Relaxed point defects in KSmTe2 (R-3m)

Each is one defect in a periodic cell, named by the atoms that it adds and removes. Nearby atoms may have rearranged, and its site needn't be the most stable one. Unless it was free, the lattice is the bulk crystal's, which may come from another functional.

Sb in place of one Te atom (K12SbSm12Te23, charge +3), relaxed in r2SCAN+rVV10:
48
Lattice="-9.0608 2.6156 -8.1081 -2.2652 -9.1547 -8.1081 -11.326 1.3078 8.1081" pbc="T T T"
Sm -11.538 -3.633 -12.29
Sb -10.939 -6.807 -11.557
Te -13.657 -2.662 -10.377
Te -9.2 -2.69 -10.393
Te -6.629 -6.56 -10.307
K -2.335 -9.096 -8.108
K -9.009 -5.248 -8.077
K -15.946 -1.421 -8.061
K -11.387 -1.284 -8.106
K -18.177 -5.229 -8.043
K -13.662 -5.219 -8.028
Te -4.639 -7.744 -5.869
Te -13.752 -0.029 -5.883
Te -9.112 -7.846 -5.826
Te -11.308 -3.864 -5.801
Te -6.838 -3.822 -5.798
Te -15.92 -3.933 -5.731
Te -20.6 -4.158 -5.389
Te -8.97 0.297 -5.437
Sm -11.751 1.393 -4.215
Sm -11.332 -6.517 -4.063
Sm -6.899 -6.484 -4.101
Sm -15.674 -6.557 -4.039
Sm -9.077 -2.663 -3.971
Sm -4.487 -2.686 -4.043
Sm -13.61 -2.606 -4.042
Sm -6.102 0.906 -3.951
Sm -15.982 1.337 -4.045
Sm -18.087 -2.601 -3.882
Te -11.293 -1.122 -2.39
Te -13.543 -5.178 -2.274
Te -9.107 -5.227 -2.266
Te -15.85 -1.253 -2.271
Te -2.276 -1.316 -2.289
Te -18.155 2.657 -2.254
Te -13.674 2.704 -2.3
Te -6.739 -1.457 -2.208
K -11.333 -3.815 -0.056
K -13.467 0.027 -0.121
K -15.838 -3.81 0.014
K -9.013 -0.121 0.044
K -18.144 0.042 -0.006
K -4.547 -0.017 0.022
Te -13.548 -2.525 2.223
Te -15.586 1.16 2.153
Te -11.259 1.263 2.29
Te -9.129 -2.713 2.362
Sm -11.311 -1.301 4.126

Sb in place of one Te atom (K12SbSm12Te23, charge +2, atomic moments summing to 0.5 μB), relaxed in r2SCAN+rVV10:
48
Lattice="-9.0608 2.6156 -8.1081 -2.2652 -9.1547 -8.1081 -11.326 1.3078 8.1081" pbc="T T T"
Sm -11.321 -3.802 -12.267
Sb -11.338 -7.068 -11.127
Te -13.563 -2.691 -10.411
Te -9.104 -2.65 -10.386
Te -6.629 -6.506 -10.33
K -2.283 -9.087 -8.074
K -18.177 -5.199 -8.056
K -13.625 -5.249 -8.088
K -9 -5.242 -8.1
K -11.365 -1.275 -8.099
Te -13.797 -0.073 -5.912
Te -9.08 -7.838 -5.826
Te -4.567 -7.832 -5.766
Te -15.874 -3.949 -5.793
Te -11.282 -3.868 -5.816
Te -6.814 -3.836 -5.784
Te -20.372 -3.959 -5.711
Te -9.049 0.373 -5.33
Sm -15.709 -6.55 -4.052
Sm -11.326 -6.517 -4.083
Sm -6.844 -6.489 -4.078
Sm -13.624 -2.642 -4.066
Sm -6.268 1.249 -4.056
Sm -16 1.324 -4.058
Sm -11.858 1.301 -4.113
Sm -18.094 -2.595 -4.019
Sm -9.062 -2.628 -3.974
Sm -4.495 -2.642 -4.005
Te -13.551 -5.21 -2.292
Te -9.096 -5.218 -2.296
Te -15.85 -1.275 -2.303
Te -11.365 -1.26 -2.344
Te -6.734 -1.304 -2.278
Te -2.237 -1.302 -2.275
Te -18.155 2.662 -2.27
Te -13.742 2.698 -2.256
K -13.527 -0.015 -0.063
K -6.867 -4.003 -0.047
K -15.813 -3.853 0.041
K -11.331 -3.92 0.002
K -9.04 -0.094 0.009
K -18.106 0.04 -0.002
K -4.512 0.007 0.019
Te -15.67 1.196 2.224
Te -13.567 -2.587 2.295
Te -9.109 -2.646 2.309
Te -11.278 1.276 2.276
Sm -11.307 -1.295 4.099
